Relaxed structures: Pm-3m TlBr(110) on Fm-3m RbI(100)

6 cells of TlBr(110) on 5 of RbI(100), with [001] along [01-3]; the film is strained by +3.5% and −2.5% in the plane and −0.4% along its normal. The learned potential PET-MAD placed the film on the substrate, for up to three pairs of terminations. DFT then relaxed up to 6 Å on each side of the interface, with the rest of the substrate held and the rest of the film rigid, and the same atoms of each slab alone.

The interface (42 Br, 25 I, 25 Rb and 42 Tl atoms), relaxed in r2SCAN+rVV10:
134
Lattice="5.1726 10.3452 0 -10.3452 5.1726 0 0 0 48" pbc="T T F"
I -2.587 2.59 6.629
I -7.759 7.763 6.629
I -2.587 7.763 6.629
I 2.586 7.763 6.629
I -2.587 12.936 6.629
Rb 0.001 0.005 6.653
Rb -5.171 5.177 6.653
Rb 0.001 5.177 6.653
Rb -5.171 10.35 6.653
Rb 0.001 10.35 6.653
I -0.005 0.002 10.299
Rb -2.576 2.596 10.292
I -5.178 5.175 10.299
I -0.005 5.175 10.299
Rb -7.748 7.769 10.292
Rb -2.576 7.769 10.292
Rb 2.597 7.769 10.292
I -5.178 10.347 10.299
I -0.005 10.347 10.299
Rb -2.576 12.942 10.292
Rb 0 0 13.957
I -2.586 2.586 13.957
Rb -5.173 5.173 13.957
Rb 0 5.173 13.957
I -7.759 7.759 13.957
I -2.586 7.759 13.957
I 2.586 7.759 13.957
Rb -5.173 10.345 13.957
Rb 0 10.345 13.957
I -2.586 12.931 13.957
Rb -2.561 2.523 17.603
Rb 2.574 7.724 17.623
Rb -7.803 7.754 17.592
Rb -2.598 7.752 17.596
I -5.187 10.328 17.556
Rb -2.539 12.855 17.607
I -5.129 15.437 17.636
I -5.186 5.153 17.666
I -0.043 5.18 17.669
I 0.02 10.293 17.674
I -2.441 2.393 21.147
I -2.807 7.838 21.207
I -7.977 7.945 21.154
Rb -5.257 10.36 21.161
I -2.377 12.712 21.235
Rb -5.244 5.185 21.319
I 2.648 7.713 21.26
Rb -4.909 15.321 21.322
Rb -0.263 5.346 21.461
Rb 0.111 10.153 21.543
Tl -1.141 1.802 24.291
Tl 1.836 4.266 24.445
Br -2.28 4.591 24.516
Br -0.277 7.848 24.518
Tl -2.486 11.328 24.549
Br -5.574 10.493 24.555
Br -4.008 14.055 24.645
Br -6.943 6.869 24.731
Tl -3.531 7.607 24.67
Tl 2.973 8.265 24.719
Br 1.153 11.325 24.677
Tl -5.517 3.986 24.959
Br 0.438 3.132 27.242
Tl -8.37 5.394 27.291
Tl -1.078 6.091 27.261
Tl 0.363 9.569 27.331
Br 2.238 6.515 27.378
Br -2.985 9.249 27.397
Br 3.825 10.084 27.441
Br -1.335 12.647 27.407
Br -4.593 5.697 27.463
Tl -6.299 8.651 27.502
Tl -4.806 12.26 27.501
Tl -2.961 2.682 27.584
Tl -0.399 1.42 30.237
Tl -5.572 4.006 30.237
Br -2.123 4.437 30.237
Tl 1.325 4.868 30.237
Br -7.296 7.023 30.237
Tl -3.848 7.454 30.237
Br -0.399 7.885 30.237
Tl 3.049 8.316 30.237
Br -5.572 10.472 30.237
Tl -2.123 10.903 30.237
Br 1.325 11.334 30.237
Br -3.848 13.92 30.237
Tl -2.986 2.713 33.022
Br 0.463 3.144 33.022
Tl -8.158 5.299 33.022
Br -4.71 5.73 33.022
Tl -1.261 6.161 33.022
Br 2.187 6.592 33.022
Tl -6.434 8.748 33.022
Br -2.986 9.178 33.022
Tl 0.463 9.61 33.022
Br 3.911 10.041 33.022
Tl -4.71 12.196 33.022
Br -1.261 12.627 33.022
Tl -0.399 1.42 35.806
Tl -5.572 4.006 35.806
Br -2.123 4.437 35.806
Tl 1.325 4.868 35.806
Br -7.296 7.023 35.806
Tl -3.848 7.454 35.806
Br -0.399 7.885 35.806
Tl 3.049 8.316 35.806
Br -5.572 10.472 35.806
Tl -2.123 10.903 35.806
Br 1.325 11.334 35.806
Br -3.848 13.92 35.806
Tl -2.986 2.711 38.663
Br 0.461 3.146 38.684
Tl -8.159 5.298 38.663
Br -4.711 5.733 38.684
Tl -1.262 6.16 38.663
Br 2.186 6.595 38.684
Tl -6.435 8.746 38.663
Br -2.987 9.181 38.684
Tl 0.462 9.608 38.663
Br 3.91 10.043 38.684
Tl -4.711 12.194 38.663
Br -1.263 12.63 38.684
Tl -0.4 1.413 41.371
Tl -5.572 3.999 41.371
Br -2.135 4.438 41.367
Tl 1.324 4.861 41.371
Br -7.308 7.025 41.367
Tl -3.848 7.448 41.371
Br -0.411 7.887 41.367
Tl 3.049 8.31 41.371
Br -5.584 10.473 41.367
Tl -2.124 10.896 41.371
Br 1.313 11.335 41.367
Br -3.859 13.921 41.367

The strained slab of Pm-3m TlBr(110) alone (42 Br and 42 Tl atoms), relaxed in r2SCAN+rVV10:
84
Lattice="5.1726 10.3452 0 -10.3452 5.1726 0 0 0 30.24" pbc="T T F"
Tl -5.395 3.9 6.838
Br -2.198 4.468 6.81
Tl 1.547 4.761 6.829
Br -7.358 7.045 6.805
Tl -3.721 7.397 6.85
Br -0.461 7.938 6.824
Br -5.589 10.477 6.822
Br 1.294 11.336 6.822
Br -3.915 13.933 6.827
Tl -0.251 1.316 6.856
Tl 2.85 8.404 6.872
Tl -2.249 10.963 6.879
Tl -2.924 2.688 9.491
Br 0.464 3.138 9.465
Tl -8.106 5.26 9.474
Br -4.717 5.733 9.474
Tl -1.203 6.129 9.455
Br 2.175 6.599 9.468
Tl -6.379 8.714 9.512
Br -3.002 9.188 9.483
Tl 0.39 9.641 9.509
Br 3.887 10.044 9.476
Tl -4.784 12.231 9.468
Br -1.271 12.626 9.476
Tl -0.399 1.42 12.341
Tl -5.572 4.006 12.341
Br -2.123 4.437 12.341
Tl 1.325 4.868 12.341
Br -7.296 7.023 12.341
Tl -3.848 7.454 12.341
Br -0.399 7.885 12.341
Tl 3.049 8.316 12.341
Br -5.572 10.472 12.341
Tl -2.123 10.903 12.341
Br 1.325 11.334 12.341
Br -3.848 13.92 12.341
Tl -2.986 2.713 15.126
Br 0.463 3.144 15.126
Tl -8.158 5.299 15.126
Br -4.71 5.73 15.126
Tl -1.261 6.161 15.126
Br 2.187 6.592 15.126
Tl -6.434 8.748 15.126
Br -2.986 9.178 15.126
Tl 0.463 9.61 15.126
Br 3.911 10.041 15.126
Tl -4.71 12.196 15.126
Br -1.261 12.627 15.126
Tl -0.399 1.42 17.911
Tl -5.572 4.006 17.911
Br -2.123 4.437 17.911
Tl 1.325 4.868 17.911
Br -7.296 7.023 17.911
Tl -3.848 7.454 17.911
Br -0.399 7.885 17.911
Tl 3.049 8.316 17.911
Br -5.572 10.472 17.911
Tl -2.123 10.903 17.911
Br 1.325 11.334 17.911
Br -3.848 13.92 17.911
Tl -2.986 2.711 20.767
Br 0.461 3.146 20.788
Tl -8.159 5.298 20.767
Br -4.711 5.733 20.788
Tl -1.262 6.16 20.767
Br 2.186 6.595 20.788
Tl -6.435 8.746 20.767
Br -2.987 9.181 20.788
Tl 0.462 9.608 20.767
Br 3.91 10.043 20.788
Tl -4.711 12.194 20.767
Br -1.263 12.63 20.788
Tl -0.4 1.413 23.475
Tl -5.572 3.999 23.475
Br -2.135 4.438 23.471
Tl 1.324 4.861 23.475
Br -7.308 7.025 23.471
Tl -3.848 7.448 23.475
Br -0.411 7.887 23.471
Tl 3.049 8.31 23.475
Br -5.584 10.473 23.471
Tl -2.124 10.896 23.475
Br 1.313 11.335 23.471
Br -3.859 13.921 23.471
